Relaxed point defects in Ti7SiN8 (Fm-3m)

Each is one defect in a periodic cell, named by the atoms that it adds and removes. Nearby atoms may have rearranged, and its site needn't be the most stable one. Unless it was free, the lattice is the bulk crystal's, which may come from another functional.

One interstitial N atom (N65Si8Ti56, net moment 4.9 μB), relaxed in r2SCAN with the lattice free:
129
Lattice="-8.4253 0.0244 8.4253 0.0244 -8.4253 8.4253 16.8261 16.8261 -16.8261" pbc="T T T"
N 12.625 12.623 -10.682
Ti 12.604 14.708 -10.538
N 12.654 10.383 -8.434
Ti 10.575 10.563 -8.418
N 10.331 12.619 -8.411
Ti 10.459 14.682 -8.414
N 12.66 8.434 -6.531
Ti 14.789 8.411 -6.355
Ti 12.638 10.563 -6.355
N 8.406 12.629 -6.439
Ti 6.333 8.402 -6.289
Ti 10.541 8.422 -6.321
Ti 8.424 10.528 -6.318
N 10.534 10.525 -6.314
Ti 10.504 12.621 -6.284
Ti 8.397 14.727 -6.284
N 8.439 8.418 -6.115
Ti 12.656 8.43 -4.357
N 4.205 6.129 -4.2
N 12.645 6.109 -4.219
Ti 6.328 6.311 -4.204
Ti 10.518 6.291 -4.227
N 8.421 6.454 -4.201
N 6.477 8.423 -4.204
Si 8.436 8.431 -4.216
N 10.335 8.418 -4.219
N 8.419 10.396 -4.199
Ti 6.303 10.526 -4.215
N 6.172 12.642 -4.199
Ti 8.414 12.638 -4.194
N 4.212 4.193 -2.258
N 8.424 8.423 -2.257
Ti 2.113 4.222 -2.109
Ti 6.304 4.212 -2.084
Ti 10.537 4.198 -2.108
N 2.109 6.333 -2.106
N 6.32 6.321 -2.1
Ti 8.424 6.311 -2.108
N 10.52 6.293 -2.101
Ti 4.212 6.373 -2.144
Ti 2.149 8.436 -2.144
Ti 6.325 8.425 -2.105
Ti 10.509 8.402 -2.113
Ti 4.202 10.548 -2.105
N 6.318 10.541 -2.098
N 4.229 8.452 -1.964
N 8.424 4.198 -1.946
Ti 6.225 1.999 0.011
Ti 2.084 2.131 0.017
N 8.419 2.251 0.008
N 1.91 4.237 0.001
N 6.478 4.193 0.008
Si 8.397 4.171 -0.001
Ti 4.231 4.375 -0.011
N 0.013 6.133 0.001
N 8.42 6.129 0.015
Ti 2.116 6.339 -0.003
Ti 6.364 6.373 0.008
N 4.235 6.549 -0.015
Si 4.216 8.439 0.004
Ti 0.152 8.454 -0.011
N 2.326 8.458 -0.015
N 6.184 8.452 -0.009
N 4.072 2.512 0.148
N 4.217 -0.009 1.981
N -0.005 4.219 1.965
Ti -0.001 2.126 2.108
N 2.094 2.119 2.126
Ti 4.203 2.131 2.136
N 6.319 2.093 2.1
Ti -2.098 4.222 2.108
Ti 2.092 4.245 2.128
Ti 6.329 4.222 2.107
N -2.105 6.318 2.126
Ti 0.021 6.316 2.128
N 2.12 6.343 2.1
Ti 4.223 6.339 2.104
N 6.326 6.333 2.111
Ti 2.058 0.007 2.162
N -0.005 0.004 2.29
N 4.219 4.237 2.31
Ti -2.096 -2.089 4.197
Ti 2.103 -2.123 4.224
N 0.005 -1.968 4.215
N -1.947 0.01 4.226
Si -0.028 0.019 4.248
N 1.93 0.004 4.225
Ti 4.216 -0.01 4.213
N -0.001 1.964 4.221
Ti -2.122 2.102 4.207
Ti 2.112 2.126 4.221
N -4.214 2.276 4.226
N 4.224 2.275 4.221
Si -4.204 4.196 4.248
N -2.259 4.222 4.221
Ti -0.005 4.219 4.225
N 2.255 4.219 4.225
Si 4.232 4.234 4.209
N -4.354 -0.13 5.907
N -0.006 0.01 6.167
Ti -2.098 -4.193 6.318
N -2.106 -2.082 6.326
Ti 0.023 -2.089 6.316
N -6.305 2.118 6.326
N -2.076 2.148 6.296
Ti 0.013 2.102 6.342
N 2.122 2.118 6.326
N 0.018 -4.209 6.448
Ti -2.2 0.007 6.42
Ti -4.216 2.023 6.42
N -3.503 0.721 7.723
Ti -2.076 -6.303 8.419
N 0.023 -6.15 8.421
Ti -4.209 -4.195 8.429
N -1.924 -4.203 8.421
Si 0.035 -4.191 8.413
Ti -2.068 -2.118 8.442
N -4.208 -1.963 8.428
Ti -8.418 0.014 8.429
N -6.186 0.015 8.428
N -1.687 -0.13 8.574
Si -4.472 -0.248 8.692
N -2.081 -6.308 10.523
N -6.316 -2.093 10.536
Ti -4.192 -2.144 10.588
N -4.195 -4.207 10.715
Ti -6.288 -6.298 12.622
N -6.167 -4.197 12.64
Ti -8.392 -6.3 14.744
